Relaxed structures: LaAg5

In LaAg5, every La atom was replaced by Ca or Sr. Each began in the structure of LaAg5, and the atoms and the lattice relaxed within its symmetry.

LaAg5 (F-43m), relaxed in PBEsol+D3 (GPAW):
{"group": "F-43m", "cell": {"a": 7.719}, "sites": [["Ag", "4c", 0.25, 0.25, 0.25], ["Ag", "16e", 0.124, 0.124, 0.624], ["La", "4a", 0, 0, 0]]}

LaAg5 (F-43m), relaxed in mBEEF (VASP):
{"group": "F-43m", "cell": {"a": 7.897}, "sites": [["Ag", "4c", 0.25, 0.25, 0.25], ["Ag", "16e", 0.124, 0.124, 0.624], ["La", "4a", 0, 0, 0]]}

LaAg5 (F-43m), relaxed in vdW-DF-cx (SIESTA):
{"group": "F-43m", "cell": {"a": 7.798}, "sites": [["Ag", "4c", 0.25, 0.25, 0.25], ["Ag", "16e", 0.1241, 0.1241, 0.6241], ["La", "4a", 0, 0, 0]]}

CaAg5 (F-43m), relaxed in PBEsol+D3 (GPAW):
{"group": "F-43m", "cell": {"a": 7.675}, "sites": [["Ag", "4c", 0.25, 0.25, 0.25], ["Ag", "16e", 0.1245, 0.1245, 0.6245], ["Ca", "4a", 0, 0, 0]]}

CaAg5 (F-43m), relaxed in mBEEF (VASP):
{"group": "F-43m", "cell": {"a": 7.852}, "sites": [["Ag", "4c", 0.25, 0.25, 0.25], ["Ag", "16e", 0.1246, 0.1246, 0.6246], ["Ca", "4a", 0, 0, 0]]}

CaAg5 (F-43m), relaxed in vdW-DF-cx (SIESTA):
{"group": "F-43m", "cell": {"a": 7.747}, "sites": [["Ag", "4c", 0.25, 0.25, 0.25], ["Ag", "16e", 0.1246, 0.1246, 0.6246], ["Ca", "4a", 0, 0, 0]]}

SrAg5 (F-43m), relaxed in PBEsol+D3 (GPAW):
{"group": "F-43m", "cell": {"a": 7.775}, "sites": [["Ag", "4c", 0.25, 0.25, 0.25], ["Ag", "16e", 0.1242, 0.1242, 0.6242], ["Sr", "4a", 0, 0, 0]]}

SrAg5 (F-43m), relaxed in mBEEF (VASP):
{"group": "F-43m", "cell": {"a": 7.987}, "sites": [["Ag", "4c", 0.25, 0.25, 0.25], ["Ag", "16e", 0.1242, 0.1242, 0.6242], ["Sr", "4a", 0, 0, 0]]}

SrAg5 (F-43m), relaxed in vdW-DF-cx (SIESTA):
{"group": "F-43m", "cell": {"a": 7.855}, "sites": [["Ag", "4c", 0.25, 0.25, 0.25], ["Ag", "16e", 0.1243, 0.1243, 0.6243], ["Sr", "4a", 0, 0, 0]]}

SrAg5 (F-43m), held on the lattice of LaAg5, relaxed in r2SCAN (our DFT code):
{"group": "F-43m", "cell": {"a": 7.889}, "sites": [["Ag", "4c", 0.25, 0.25, 0.25], ["Ag", "16e", 0.1243, 0.1243, 0.6243], ["Sr", "4a", 0, 0, 0]]}

SrAg5 (F-43m), held on the lattice of LaAg5, relaxed in PBEsol (our DFT code):
{"group": "F-43m", "cell": {"a": 7.789}, "sites": [["Ag", "4c", 0.25, 0.25, 0.25], ["Ag", "16e", 0.1243, 0.1243, 0.6243], ["Sr", "4a", 0, 0, 0]]}

SrAg5 (F-43m), held on the lattice of LaAg5, relaxed in PBEsol+D3 (GPAW):
{"group": "F-43m", "cell": {"a": 7.719}, "sites": [["Ag", "4c", 0.25, 0.25, 0.25], ["Ag", "16e", 0.1243, 0.1243, 0.6243], ["Sr", "4a", 0, 0, 0]]}

SrAg5 (F-43m), held on the lattice of LaAg5, relaxed in mBEEF (VASP):
{"group": "F-43m", "cell": {"a": 7.897}, "sites": [["Ag", "4c", 0.25, 0.25, 0.25], ["Ag", "16e", 0.1242, 0.1242, 0.6242], ["Sr", "4a", 0, 0, 0]]}

SrAg5 (F-43m), held on the lattice of LaAg5, relaxed in vdW-DF-cx (SIESTA):
{"group": "F-43m", "cell": {"a": 7.798}, "sites": [["Ag", "4c", 0.25, 0.25, 0.25], ["Ag", "16e", 0.1244, 0.1244, 0.6244], ["Sr", "4a", 0, 0, 0]]}
